Relaxed structures from a DFT study of these cases:
- the reaction O-H* + Hf(NMe2)4 → O-Hf(NMe2)3* + HNMe2 (Hf(NMe2)4 = tetrakis(dimethylamido)hafnium) at a full inhibitor layer of acetic acid (bound by AcOH + OH* → C2H3O2* + H2O; 3.4 per nm²), less one molecule per cell, on amorphous SiO2 with 4.1 OH per nm²
- tetrakis(dimethylamido)hafnium adsorbed on a full inhibitor layer of acetic acid (bound by AcOH + OH* → C2H3O2* + H2O; 3.4 per nm²), less one molecule per cell, on amorphous SiO2 with 4.1 OH per nm²
- the reaction [C2H3O2]* + Hf(NMe2)4 → NMe2* + [C2H3O2]Hf(NMe2)3 (Hf(NMe2)4 = tetrakis(dimethylamido)hafnium) at a full inhibitor layer of acetic acid (bound by AcOH + OH* → C2H3O2* + H2O; 3.4 per nm²), less one molecule per cell, on amorphous SiO2 with 4.1 OH per nm²
- tetrakis(dimethylamido)hafnium adsorbed on a full inhibitor layer of acetic acid (bound by AcOH + OH* → C2H3O2* + H2O; 3.4 per nm²) on amorphous SiO2 with 4.1 OH per nm²
- the reaction [C2H3O2]* + Hf(NMe2)4 → NMe2* + [C2H3O2]Hf(NMe2)3 (Hf(NMe2)4 = tetrakis(dimethylamido)hafnium) at a full inhibitor layer of acetic acid (bound by AcOH + OH* → C2H3O2* + H2O; 3.4 per nm²) on amorphous SiO2 with 4.1 OH per nm²
- the reaction O-H* + Hf(NMe2)4 → O-Hf(NMe2)3* + HNMe2 (Hf(NMe2)4 = tetrakis(dimethylamido)hafnium) at a full inhibitor layer of acetic acid (bound by AcOH + OH* → C2H3O2* + H2O; 3.4 per nm²) on amorphous SiO2 with 4.1 OH per nm²

They can include metastable forms and reference structures, such as a clean host or a free molecule. Learned potentials proposed many of the starting structures, and made any amorphous part.

A slab (C16H44HfN4O64Si29), relaxed in r2SCAN+rVV10 with the first 34 atoms held:
158
Lattice="12.0481 0 0 -0.1842 12.0409 0 0 0 30" pbc="T T F"
H 6.495 8.504 6
H 1.397 2.37 6.221
H 5.891 4.253 6.189
H 11.44 11.547 6.236
O 0.269 11.591 6.618
O 0.771 2.226 6.933
O 8.161 3.645 7.092
H 10.633 4.226 7.212
Si 6.606 3.958 7.436
Si 6.571 8.685 7.449
Si 0.771 0.764 7.654
O 7.192 10.182 7.744
H 2.94 4.14 7.884
Si 9.444 3.98 8.027
O 5.941 2.668 8.148
O 7.549 7.546 8.092
O 5.076 8.57 8.086
O 2.237 0.405 8.21
O 6.488 5.182 8.481
O 9.145 0.083 8.704
O 11.695 0.874 8.784
O 9.067 5.368 8.81
O 3.884 10.753 8.875
O 9.703 2.679 8.951
Si 7.654 6.183 8.968
Si 7.948 10.878 9.001
Si 3.326 0.06 9.346
Si 10.2 1.178 9.301
Si 4.285 9.267 9.312
O 8.806 9.659 9.647
O 2.968 8.441 9.835
O 6.863 11.426 10.101
O 5.329 9.28 10.562
O 2.308 11.819 10.685
Si 2.996 4.301 9.328
O 2.999 5.895 9.478
O 4.472 1.164 9.663
Si 5.351 2.524 9.66
O 4.365 3.749 9.986
O 1.784 3.584 10.131
O 7.304 6.471 10.517
Si 2.843 7.027 10.59
O 6.525 2.667 10.783
O 10.332 1.094 10.904
Si 9.211 9.48 11.212
O 1.416 6.789 11.32
O 10.703 10 11.459
O 11.736 3.274 11.569
O 4.135 7.044 11.591
Si 1.307 3.318 11.661
O 9.004 7.972 11.746
Si 7.111 11.478 11.712
O 9.043 3.168 11.76
Si 10.458 2.358 11.927
Si 4.963 8.416 11.923
Si 7.594 2.468 11.979
Si 7.657 7.095 11.956
Si 2.012 0.302 12.131
O 7.879 0.886 12.061
O 8.22 10.392 12.091
O 1.978 1.932 12.206
O 0.325 11.829 12.327
O 6.403 7.977 12.525
O 1.747 4.572 12.614
Si 1.221 6.107 12.796
Si 11.45 10.595 12.761
O 5.895 11.222 12.756
O 3.981 9.263 12.886
O 7.931 5.926 13.03
O 0.291 9.351 13.272
O 2.754 11.634 13.259
O 10.747 1.791 13.402
O 11.744 6.095 13.377
O 7.081 2.846 13.484
O 1.971 7.223 13.727
O 10.415 11.208 13.864
Si 3.348 10.297 13.968
H 5.365 4.883 14.098
Si 1.155 8.496 14.341
H 5.374 6.62 14.354
Si 5.91 11.331 14.396
Si 10.297 0.658 14.459
O 9.297 4.226 14.48
Si 8.585 5.663 14.476
O 8.725 0.962 14.726
O 6.164 0.834 14.811
Si 7.393 1.867 14.758
C 5.207 5.663 14.848
O 9.675 6.82 14.832
Si 11.266 6.545 14.876
O 2.255 9.534 14.896
O 7.155 10.408 14.957
O 4.532 10.74 14.96
H 4.193 5.604 15.239
H 9.543 3.834 15.348
O 1.526 5.029 15.432
O 0.046 7.863 15.354
H 4.53 2.357 15.663
O 7.474 5.78 15.683
H 9.484 9.586 15.749
H 3.306 3.636 15.831
O 11.105 0.758 15.853
O 11.451 5.358 16.021
C 6.191 5.494 15.95
H 2.894 1.955 16.168
O 7.351 2.708 16.17
C 0.6 4.735 16.153
C 7.638 10.516 16.232
C 3.688 2.715 16.269
H 8.286 8.508 16.429
H 10.766 1.432 16.458
H 3.893 7.879 16.459
C 8.704 9.513 16.508
H 0.544 2.714 16.701
O 9.477 2.953 16.822
O 7.223 11.344 17.003
C 8.309 2.745 17.12
O 5.918 5.159 17.084
C 0.62 3.684 17.202
H 1.649 7.15 17.284
H 5.301 7.486 17.468
C 4.22 7.639 17.485
H 9.116 9.671 17.499
H 5.24 1.141 17.713
N 4.065 2.907 17.651
H 1.583 3.696 17.716
H 11.844 3.794 17.9
N 3.52 6.494 18.031
H 4.036 8.543 18.084
C 2.127 6.853 18.229
H 3.58 0.942 18.278
C 4.429 1.644 18.261
H 7.327 1.557 18.538
C 7.815 2.533 18.491
H 1.563 6.017 18.649
H 7.045 3.283 18.734
Hf 4.271 4.672 18.697
H 2.021 7.707 18.917
H 6.867 6.35 19.034
H 8.639 2.587 19.197
H 4.756 1.785 19.297
H 2.132 2.348 19.549
H 7.951 5.24 19.88
C 6.958 5.72 19.921
N 5.887 4.75 19.989
N 2.849 4.233 20.109
C 2.013 3.083 20.346
H 0.946 3.354 20.403
H 6.962 6.379 20.802
H 3.326 6.083 20.998
H 6.914 3.372 21.233
C 5.986 3.967 21.203
C 2.684 5.213 21.168
H 1.646 5.576 21.23
H 2.259 2.589 21.301
H 5.142 3.28 21.29
H 5.992 4.605 22.1
H 2.942 4.795 22.153

A slab (C16H44HfN4O64Si29), relaxed in r2SCAN+rVV10 with the first 34 atoms held:
158
Lattice="12.0481 0 0 -0.1842 12.0409 0 0 0 30" pbc="T T F"
H 6.495 8.504 6
H 1.397 2.37 6.221
H 5.891 4.253 6.189
H 11.44 11.547 6.236
O 0.269 11.591 6.618
O 0.771 2.226 6.933
O 8.161 3.645 7.092
H 10.633 4.226 7.212
Si 6.606 3.958 7.436
Si 6.571 8.685 7.449
Si 0.771 0.764 7.654
O 7.192 10.182 7.744
H 2.94 4.14 7.884
Si 9.444 3.98 8.027
O 5.941 2.668 8.148
O 7.549 7.546 8.092
O 5.076 8.57 8.086
O 2.237 0.405 8.21
O 6.488 5.182 8.481
O 9.145 0.083 8.704
O 11.695 0.874 8.784
O 9.067 5.368 8.81
O 3.884 10.753 8.875
O 9.703 2.679 8.951
Si 7.654 6.183 8.968
Si 7.948 10.878 9.001
Si 3.326 0.06 9.346
Si 10.2 1.178 9.301
Si 4.285 9.267 9.312
O 8.806 9.659 9.647
O 2.968 8.441 9.835
O 6.863 11.426 10.101
O 5.329 9.28 10.562
O 2.308 11.819 10.685
Si 2.996 4.301 9.329
O 2.996 5.895 9.48
O 4.472 1.165 9.663
Si 5.351 2.525 9.659
O 4.365 3.75 9.986
O 1.784 3.583 10.133
O 7.302 6.473 10.515
Si 2.842 7.027 10.592
O 6.526 2.667 10.782
O 10.334 1.095 10.904
Si 9.209 9.482 11.213
O 1.416 6.791 11.325
O 10.698 10.005 11.463
O 11.738 3.274 11.573
O 4.135 7.044 11.591
Si 1.308 3.318 11.664
O 9.005 7.972 11.745
Si 7.109 11.48 11.712
O 9.045 3.17 11.758
Si 10.459 2.357 11.928
Si 4.965 8.415 11.925
Si 7.597 2.468 11.976
Si 7.659 7.094 11.954
Si 2.011 0.302 12.131
O 7.883 0.886 12.059
O 8.213 10.389 12.093
O 1.979 1.931 12.207
O 0.325 11.83 12.329
O 6.404 7.972 12.527
O 1.751 4.571 12.617
Si 1.222 6.105 12.8
Si 11.45 10.596 12.765
O 5.893 11.23 12.757
O 3.985 9.262 12.889
O 7.938 5.919 13.02
O 0.294 9.35 13.267
O 2.754 11.633 13.257
O 10.743 1.79 13.402
O 11.747 6.089 13.385
O 7.085 2.847 13.481
O 1.971 7.217 13.736
O 10.419 11.208 13.872
Si 3.349 10.298 13.968
H 5.364 4.696 14.149
H 5.376 6.45 14.237
Si 1.155 8.496 14.341
Si 5.906 11.341 14.396
Si 10.296 0.66 14.464
O 9.3 4.226 14.486
Si 8.587 5.663 14.469
O 8.722 0.963 14.729
O 6.157 0.845 14.811
Si 7.392 1.871 14.757
C 5.21 5.545 14.821
O 9.674 6.822 14.828
Si 11.265 6.547 14.879
O 2.255 9.535 14.896
O 7.151 10.42 14.958
O 4.53 10.746 14.961
H 4.197 5.521 15.218
H 9.546 3.839 15.356
O 0.041 7.87 15.352
O 1.528 5.002 15.473
O 7.467 5.792 15.666
H 9.471 9.583 15.779
O 11.102 0.772 15.857
C 6.194 5.468 15.933
H 4.491 2.193 15.951
H 3.351 3.562 15.962
O 11.451 5.378 16.039
O 7.348 2.719 16.165
C 0.6 4.762 16.21
C 7.622 10.519 16.239
H 4.031 7.855 16.298
H 8.251 8.503 16.415
H 10.758 1.447 16.457
H 2.827 1.959 16.477
C 3.67 2.671 16.503
C 8.674 9.503 16.521
O 9.47 2.956 16.836
H 0.527 2.783 16.901
O 7.209 11.349 17.008
C 8.298 2.756 17.125
O 5.925 5.166 17.077
H 1.751 7.229 17.185
C 0.613 3.785 17.331
C 4.335 7.706 17.349
H 5.416 7.549 17.37
H 9.067 9.642 17.523
H 1.577 3.826 17.842
N 4.057 2.989 17.859
H 4.144 8.663 17.86
H 11.838 3.95 18.019
N 3.618 6.619 17.982
H 5.127 1.172 18.076
C 2.229 7.01 18.151
H 7.28 1.588 18.534
C 7.787 2.554 18.491
C 4.365 1.778 18.592
H 1.658 6.22 18.641
H 3.479 1.132 18.708
H 7.029 3.32 18.724
Hf 4.332 4.824 18.758
H 2.134 7.922 18.763
H 7.031 6.398 18.91
H 8.603 2.597 19.206
H 4.737 2.006 19.596
H 2.094 2.671 19.808
H 8.076 5.271 19.784
C 7.117 5.817 19.83
N 5.99 4.925 19.996
N 2.929 4.543 20.227
C 2.032 3.464 20.553
H 0.983 3.804 20.603
H 7.197 6.525 20.669
H 3.53 6.418 20.974
C 6.092 4.205 21.249
C 2.842 5.602 21.216
H 6.971 3.538 21.269
H 1.828 6.03 21.269
H 5.202 3.597 21.419
H 2.261 3.023 21.538
H 6.197 4.89 22.104
H 3.096 5.24 22.225

A slab (C8H20O64Si29), relaxed in r2SCAN+rVV10 with the first 34 atoms held:
121
Lattice="12.0481 0 0 -0.1842 12.0409 0 0 0 27.5" pbc="T T F"
H 6.495 8.504 6
H 1.397 2.37 6.221
H 5.891 4.253 6.189
H 11.44 11.547 6.235
O 0.269 11.591 6.618
O 0.771 2.226 6.933
O 8.161 3.645 7.092
H 10.633 4.226 7.212
Si 6.606 3.958 7.436
Si 6.571 8.685 7.449
Si 0.771 0.764 7.654
O 7.192 10.182 7.743
H 2.94 4.14 7.884
Si 9.444 3.98 8.027
O 5.941 2.668 8.148
O 7.549 7.546 8.092
O 5.076 8.57 8.086
O 2.237 0.405 8.21
O 6.488 5.182 8.481
O 9.145 0.083 8.704
O 11.695 0.874 8.784
O 9.067 5.368 8.81
O 3.884 10.753 8.875
O 9.703 2.679 8.951
Si 7.654 6.183 8.968
Si 7.948 10.878 9
Si 3.326 0.06 9.347
Si 10.2 1.178 9.301
Si 4.285 9.267 9.312
O 8.806 9.659 9.647
O 2.968 8.441 9.835
O 6.863 11.426 10.101
O 5.329 9.28 10.562
O 2.308 11.819 10.685
Si 3 4.298 9.327
O 3.005 5.893 9.467
O 4.471 1.164 9.663
Si 5.35 2.522 9.655
O 4.367 3.747 9.988
O 1.789 3.577 10.128
O 7.317 6.459 10.523
Si 2.845 7.022 10.58
O 6.54 2.662 10.755
O 10.338 1.102 10.906
Si 9.201 9.485 11.218
O 1.411 6.778 11.296
O 10.685 10.016 11.495
O 11.741 3.28 11.568
O 4.135 7.038 11.583
Si 1.312 3.313 11.657
O 9.009 7.974 11.744
Si 7.105 11.49 11.711
O 9.047 3.18 11.761
Si 10.46 2.368 11.925
Si 4.971 8.405 11.92
Si 7.597 2.475 11.959
Si 7.671 7.084 11.963
Si 2.006 0.291 12.133
O 7.892 0.893 12.053
O 8.194 10.384 12.094
O 1.97 1.921 12.207
O 0.325 11.813 12.355
O 6.408 7.96 12.521
O 1.762 4.569 12.605
Si 1.227 6.102 12.774
Si 11.416 10.611 12.807
O 5.88 11.263 12.75
O 3.998 9.254 12.889
O 7.973 5.937 13.05
O 2.754 11.617 13.254
O 10.738 1.82 13.41
O 7.037 2.872 13.437
O 11.762 6.066 13.382
O 0.217 9.355 13.365
O 1.967 7.232 13.693
O 10.375 11.26 13.885
Si 3.355 10.284 13.965
H 5.567 4.82 14.102
H 5.211 6.525 14.308
Si 1.15 8.479 14.359
Si 5.89 11.382 14.389
Si 10.243 0.712 14.474
Si 8.555 5.702 14.536
O 9.192 4.22 14.581
O 8.674 1.047 14.725
Si 7.327 1.931 14.739
O 6.103 0.888 14.801
C 5.211 5.562 14.822
Si 11.307 6.487 14.894
O 9.725 6.786 14.883
O 2.267 9.513 14.893
O 7.154 10.487 14.95
O 4.531 10.748 14.957
H 4.205 5.316 15.153
H 9.49 3.885 15.446
O 0.105 7.784 15.402
O 1.631 4.992 15.477
O 7.439 5.95 15.7
H 9.455 9.589 15.72
O 11.013 0.83 15.889
O 11.517 5.251 15.987
C 6.135 5.632 15.993
O 7.205 2.808 16.124
C 0.681 4.663 16.146
C 7.65 10.586 16.22
H 8.227 8.557 16.421
H 10.589 1.438 16.51
C 8.682 9.547 16.488
H 0.596 2.627 16.647
O 9.26 2.921 17.008
O 7.27 11.431 16.99
O 5.826 5.48 17.139
C 8.054 2.861 17.168
C 0.691 3.582 17.171
H 9.111 9.696 17.475
H 1.651 3.581 17.682
H 11.913 3.678 17.871
C 7.358 2.867 18.476
H 6.618 3.67 18.472
H 6.822 1.921 18.58
H 8.07 2.993 19.285
